Relaxed structures: I-42m Cu2HgSiTe4(001) on Fm-3m NiO(100)

1 cell of Cu2HgSiTe4(001) on 2 of NiO(100), with [100] along [01-1]; the film is strained by −4.1% and −4.2% in the plane and +5.5% along its normal. The learned potential PET-MAD placed the film on the substrate, for up to three pairs of terminations. DFT then relaxed up to 6 Å on each side of the interface, with the rest of the substrate held and the rest of the film rigid, and the same atoms of each slab alone.

The interface (8 Cu, 4 Hg, 36 Ni, 36 O, 4 Si and 16 Te atoms), relaxed in r2SCAN+rVV10:
104
Lattice="0 5.8625 0 -5.8727 0 0 0 0 56" pbc="T T F"
O -4.407 1.442 7.019
O -1.47 1.442 7.019
Ni -2.939 2.907 7.033
Ni -0.003 2.907 7.033
O -4.407 4.373 7.019
O -1.471 4.373 7.019
Ni -2.939 5.839 7.03
Ni -0.003 5.839 7.03
Ni -4.407 1.441 9.129
Ni -1.471 1.441 9.129
Ni -4.407 4.372 9.129
Ni -1.471 4.372 9.129
O -2.938 5.838 9.148
O -0.002 5.838 9.148
O -2.939 2.906 9.151
O -0.003 2.906 9.151
Ni -2.937 2.906 11.233
Ni -0.001 2.906 11.233
Ni -2.938 5.838 11.232
Ni -0.001 5.838 11.232
O -4.405 1.441 11.251
O -1.469 1.441 11.251
O -4.406 4.372 11.251
O -1.469 4.372 11.251
Ni -4.404 1.44 13.342
Ni -1.468 1.44 13.342
O -2.936 2.906 13.342
O 0 2.906 13.342
Ni -4.404 4.371 13.342
Ni -1.468 4.371 13.342
O -2.936 5.837 13.342
O 0 5.837 13.342
O -4.404 1.445 15.416
O -1.468 1.445 15.416
Ni -2.936 2.911 15.416
Ni 0 2.911 15.416
O -4.404 4.376 15.416
O -1.468 4.376 15.416
Ni -2.936 5.842 15.416
Ni 0 5.842 15.416
Ni -4.404 1.45 17.491
Ni -1.468 1.45 17.491
O -2.936 2.916 17.491
O 0 2.916 17.491
Ni -4.404 4.382 17.491
Ni -1.468 4.382 17.491
O -2.936 5.847 17.491
O 0 5.847 17.491
O -4.404 1.451 19.578
O -1.467 1.451 19.574
Ni -5.871 2.917 19.584
Ni -2.937 2.917 19.579
O -4.404 4.383 19.576
O -1.468 4.382 19.576
Ni -5.871 5.847 19.579
Ni -2.937 5.847 19.584
Ni -4.403 1.455 21.668
Ni -1.466 1.454 21.666
O -5.862 2.917 21.672
O -2.944 2.913 21.665
Ni -4.403 4.385 21.682
Ni -1.467 4.386 21.66
O -5.861 5.853 21.665
O -2.944 5.852 21.672
O -1.466 1.463 23.681
Ni -2.911 2.954 23.721
O -4.402 4.394 23.734
O -1.467 4.393 23.681
Ni -0.023 5.838 23.723
O -4.405 1.462 23.762
Ni -0.02 2.934 23.776
Ni -2.913 5.852 23.777
Cu -4.388 1.443 25.782
Te -0.248 2.929 26.777
Te -2.656 5.823 26.775
Si -1.455 1.446 28.443
Hg -4.39 4.379 28.43
Te -0.095 0.097 30.105
Te -2.816 2.795 30.105
Cu -4.391 1.445 31.541
Cu -1.455 4.376 31.541
Te -5.742 3.028 32.986
Te -3.039 5.726 32.987
Hg -1.455 1.448 34.65
Si -4.391 4.378 34.653
Te -3.039 3.026 36.318
Te -5.745 5.727 36.316
Cu -4.392 1.445 37.763
Cu -1.454 4.376 37.762
Te -2.806 0.096 39.207
Te -0.103 2.795 39.208
Si -1.455 1.447 40.874
Hg -4.391 4.38 40.871
Te -0.102 0.094 42.539
Te -2.809 2.796 42.538
Cu -4.391 1.445 43.983
Cu -1.455 4.376 43.984
Te -5.784 3.008 45.431
Te -3.007 5.74 45.423
Si -4.396 4.377 47.039
Hg -1.463 1.431 47.214
Te -5.437 0.036 48.764
Te -3.293 2.901 48.766
Cu -1.465 4.446 48.832

The strained slab of I-42m Cu2HgSiTe4(001) alone (8 Cu, 4 Hg, 4 Si and 16 Te atoms), relaxed in r2SCAN+rVV10:
32
Lattice="0 5.8625 0 -5.8727 0 0 0 0 35.84" pbc="T T F"
Cu -4.391 1.44 6.86
Te -0.365 2.951 6.913
Te -2.543 5.794 6.912
Hg -4.39 4.375 8.506
Si -1.454 1.442 8.639
Te -0.069 0.081 10.264
Te -2.84 2.804 10.263
Cu -4.39 1.442 11.701
Cu -1.455 4.373 11.701
Te -5.742 3.025 13.146
Te -3.038 5.723 13.147
Hg -1.454 1.445 14.81
Si -4.391 4.375 14.813
Te -3.038 3.023 16.478
Te -5.745 5.724 16.476
Cu -4.391 1.442 17.923
Cu -1.454 4.373 17.922
Te -2.805 0.094 19.367
Te -0.102 2.792 19.368
Si -1.454 1.444 21.034
Hg -4.391 4.377 21.031
Te -0.102 0.091 22.7
Te -2.808 2.793 22.698
Cu -4.39 1.442 24.143
Cu -1.455 4.373 24.144
Te -5.783 3.005 25.591
Te -3.007 5.737 25.583
Si -4.396 4.374 27.199
Hg -1.462 1.429 27.375
Te -5.437 0.033 28.924
Te -3.292 2.898 28.926
Cu -1.464 4.443 28.992
